Relaxed structures: YZr3Al8

One point defect at a time was put into YZr3Al8: Al vacancy (site 4 of 4); Zr vacancy (next to 12 Al, 3 Y and 1 Zr); B interstitial. The perfect cell has 36 atoms. Its lattice was held, and the atoms relaxed.

A neutral Al vacancy (site 4 of 4) in YZr3Al8 (R3m), 36-atom cell, relaxed in r2SCAN:
35
Lattice="0 9.285 0 8.041 4.6425 0 -2.6803 -1.5475 -8.7766" pbc="T T T"
Y -2.676 7.723 -8.773
Y 2.699 7.746 -8.763
Al -0.008 0.011 -8.221
Al 2.681 4.636 -8.213
Al 5.439 9.241 -8.165
Zr 5.342 6.136 -7.663
Zr 0.034 6.233 -7.665
Zr 2.676 1.55 -7.639
Al -0.109 1.613 -6.019
Al 3.983 3.805 -5.995
Al 1.231 3.926 -6.02
Al 2.686 6.179 -5.991
Al 4.198 8.444 -5.954
Al -1.33 8.513 -5.992
Al 1.372 8.578 -6
Al 5.508 10.714 -5.955
Zr 5.334 6.143 -4.378
Zr 0.024 6.24 -4.38
Zr 2.683 10.83 -4.403
Al -0.157 3.187 -3.942
Al 2.686 7.747 -3.854
Al 5.364 12.364 -3.849
Zr -0.006 0.008 -3.329
Zr 2.669 4.641 -3.334
Zr 5.335 9.303 -3.274
Al 1.324 2.327 -1.765
Al 4.013 2.321 -1.692
Al -0.003 4.648 -1.703
Al 5.358 4.644 -1.693
Al 1.336 6.962 -1.695
Al 4.021 6.964 -1.686
Al 6.697 6.964 -1.699
Al 2.68 9.292 -1.689
Al 6.711 11.604 -1.654
Y 2.682 4.635 -0.022

A neutral Al vacancy (site 4 of 4) in YZr3Al8 (R3m), 36-atom cell, relaxed in PBEsol:
35
Lattice="0 9.2382 0 8.0005 4.6191 0 -2.6668 -1.5397 -8.729" pbc="T T T"
Y -2.663 7.682 -8.724
Y 2.687 7.709 -8.712
Al -0.012 0.014 -8.179
Al 2.667 4.612 -8.169
Al 5.426 9.186 -8.114
Zr 2.662 1.544 -7.601
Zr 5.314 6.101 -7.625
Zr 0.037 6.205 -7.628
Al -0.124 1.616 -5.993
Al 3.959 3.774 -5.963
Al 1.208 3.914 -5.994
Al 2.673 6.148 -5.959
Al -1.322 8.469 -5.961
Al 1.372 8.545 -5.97
Al 4.201 8.388 -5.914
Al 5.504 10.646 -5.916
Zr 5.305 6.106 -4.351
Zr 0.027 6.213 -4.352
Zr 2.672 10.774 -4.381
Al -0.187 3.188 -3.933
Al 2.674 7.71 -3.833
Al 5.339 12.298 -3.827
Zr -0.006 0.01 -3.311
Zr 2.653 4.617 -3.317
Zr 5.305 9.259 -3.248
Al 1.316 2.315 -1.768
Al 3.992 2.31 -1.681
Al -0.002 4.624 -1.691
Al 5.331 4.621 -1.683
Al 1.33 6.928 -1.682
Al 4.001 6.929 -1.674
Al 6.663 6.929 -1.689
Al 2.665 9.246 -1.677
Al 6.678 11.546 -1.635
Y 2.67 4.61 -0.026

A neutral Zr vacancy (next to 12 Al, 3 Y and 1 Zr) in YZr3Al8 (R3m), 36-atom cell, relaxed in r2SCAN:
35
Lattice="0 9.285 0 8.041 4.6425 0 -2.6803 -1.5475 -8.7766" pbc="T T T"
Y -0.184 2.989 -8.727
Y 5.356 3.318 -8.718
Y 2.871 7.622 -8.718
Al 2.556 4.571 -8.228
Al 0.124 9.212 -8.225
Al 5.36 9.429 -8.225
Zr 0 6.197 -7.64
Zr 2.686 10.829 -7.64
Al 0.058 1.509 -5.982
Al 3.962 3.839 -5.968
Al -1.345 3.938 -5.982
Al 1.312 3.852 -6.011
Al 2.626 6.154 -5.968
Al -1.283 8.485 -5.966
Al 1.371 8.496 -5.994
Al 4.027 8.574 -5.966
Al 5.362 10.867 -5.994
Zr 5.351 6.185 -4.495
Zr 0 6.197 -4.392
Zr 2.687 10.829 -4.392
Al -0.008 3.09 -3.882
Al 5.359 3.108 -3.831
Al 2.691 7.73 -3.831
Zr -0.011 0.027 -3.339
Zr 2.669 4.636 -3.34
Zr 5.379 9.262 -3.339
Al 1.369 2.304 -1.779
Al -0.001 4.676 -1.779
Al 6.661 6.941 -1.799
Al 5.336 4.639 -1.683
Al 4.005 6.944 -1.683
Al 1.336 6.988 -1.675
Al 2.708 9.275 -1.673
Al 4.039 11.59 -1.675
Al 6.706 11.635 -1.673

A neutral Zr vacancy (next to 12 Al, 3 Y and 1 Zr) in YZr3Al8 (R3m), 36-atom cell, relaxed in PBEsol:
35
Lattice="0 9.2382 0 8.0005 4.6191 0 -2.6668 -1.5397 -8.729" pbc="T T T"
Y -0.18 2.976 -8.68
Y 5.329 3.296 -8.671
Y 2.852 7.586 -8.671
Al 2.547 4.55 -8.184
Al 0.12 9.168 -8.181
Al 5.333 9.377 -8.181
Zr 0 6.165 -7.598
Zr 2.673 10.775 -7.598
Al 0.055 1.504 -5.952
Al 1.307 3.834 -5.979
Al -1.337 3.915 -5.952
Al 1.362 8.454 -5.962
Al 5.335 10.81 -5.962
Al 3.945 3.821 -5.938
Al 2.615 6.125 -5.938
Al -1.28 8.444 -5.937
Al 4.006 8.527 -5.937
Zr 5.325 6.154 -4.467
Zr 0 6.165 -4.369
Zr 2.672 10.775 -4.369
Al -0.008 3.075 -3.86
Al 5.332 3.093 -3.811
Al 2.678 7.691 -3.811
Zr -0.01 0.027 -3.32
Zr 2.655 4.612 -3.322
Zr 5.352 9.216 -3.32
Al 1.361 2.292 -1.764
Al -0.002 4.652 -1.764
Al 6.628 6.906 -1.783
Al 5.309 4.615 -1.672
Al 3.985 6.909 -1.672
Al 1.329 6.953 -1.666
Al 2.695 9.228 -1.664
Al 4.019 11.532 -1.666
Al 6.672 11.577 -1.664

A neutral B interstitial in YZr3Al8 (R3m), 36-atom cell, relaxed in r2SCAN:
37
Lattice="0 9.285 0 8.041 4.6425 0 -2.6803 -1.5475 -8.7766" pbc="T T T"
Al -0.092 -0.021 -8.201
Al 2.647 4.74 -8.208
Al 5.401 9.256 -8.208
Zr -0.028 6.204 -7.647
Zr 5.331 6.207 -7.647
Zr 2.654 1.565 -7.175
Al -1.38 -0.764 -6.035
Al -0.065 1.546 -5.972
Al -1.357 3.876 -6.005
Al 1.308 3.925 -5.973
Al 3.997 3.932 -6.011
Al 2.65 6.22 -6.005
Al 1.278 8.504 -5.972
Al 4.025 8.504 -5.973
Al 5.375 10.829 -6.011
Zr -0.026 6.204 -4.436
Zr 5.332 6.209 -4.436
Zr 2.631 1.552 -4.294
Al 5.333 3.111 -3.937
Al -0.035 3.115 -3.824
Al 2.652 7.746 -3.824
Zr -0.02 0.021 -3.329
Zr 2.635 4.671 -3.331
Zr 5.335 9.28 -3.331
Al 3.935 2.305 -1.855
Al 5.338 4.742 -1.894
Al 6.747 11.585 -1.894
Al -0.008 4.655 -1.657
Al 1.331 6.953 -1.657
Al 3.999 7 -1.657
Al 6.659 7.01 -1.657
Al 1.292 2.32 -1.641
Al 2.627 9.292 -1.641
B 5.357 3.125 -0.532
Y 2.776 4.591 -0.001
Y 7.883 4.583 -0.018
Y 5.336 9.442 -0.001

A neutral B interstitial in YZr3Al8 (R3m), 36-atom cell, relaxed in PBEsol:
37
Lattice="0 9.2382 0 8.0005 4.6191 0 -2.6668 -1.5397 -8.729" pbc="T T T"
Al -0.084 -0.016 -8.158
Al 2.633 4.706 -8.166
Al 5.364 9.214 -8.166
Zr -0.028 6.172 -7.608
Zr 5.303 6.176 -7.608
Zr 2.639 1.556 -7.118
Al -1.374 -0.761 -6.007
Al -1.35 3.856 -5.975
Al 3.978 3.913 -5.98
Al 2.637 6.189 -5.975
Al 5.35 10.775 -5.98
Al -0.068 1.538 -5.938
Al 1.301 3.905 -5.939
Al 1.27 8.459 -5.938
Al 4.004 8.46 -5.939
Zr -0.026 6.172 -4.415
Zr 5.305 6.178 -4.415
Zr 2.617 1.543 -4.273
Al 5.305 3.095 -3.917
Al -0.037 3.1 -3.802
Al 2.638 7.705 -3.802
Zr -0.019 0.021 -3.311
Zr 2.622 4.647 -3.311
Zr 5.307 9.234 -3.311
Al 5.311 4.725 -1.892
Al 6.719 11.524 -1.892
Al 3.915 2.292 -1.844
Al 1.284 2.307 -1.629
Al -0.004 4.63 -1.645
Al 1.327 6.916 -1.644
Al 3.979 6.968 -1.645
Al 6.625 6.978 -1.644
Al 2.612 9.245 -1.629
B 5.341 3.116 -0.519
Y 2.767 4.565 -0.001
Y 7.837 4.557 -0.02
Y 5.308 9.4 -0.001
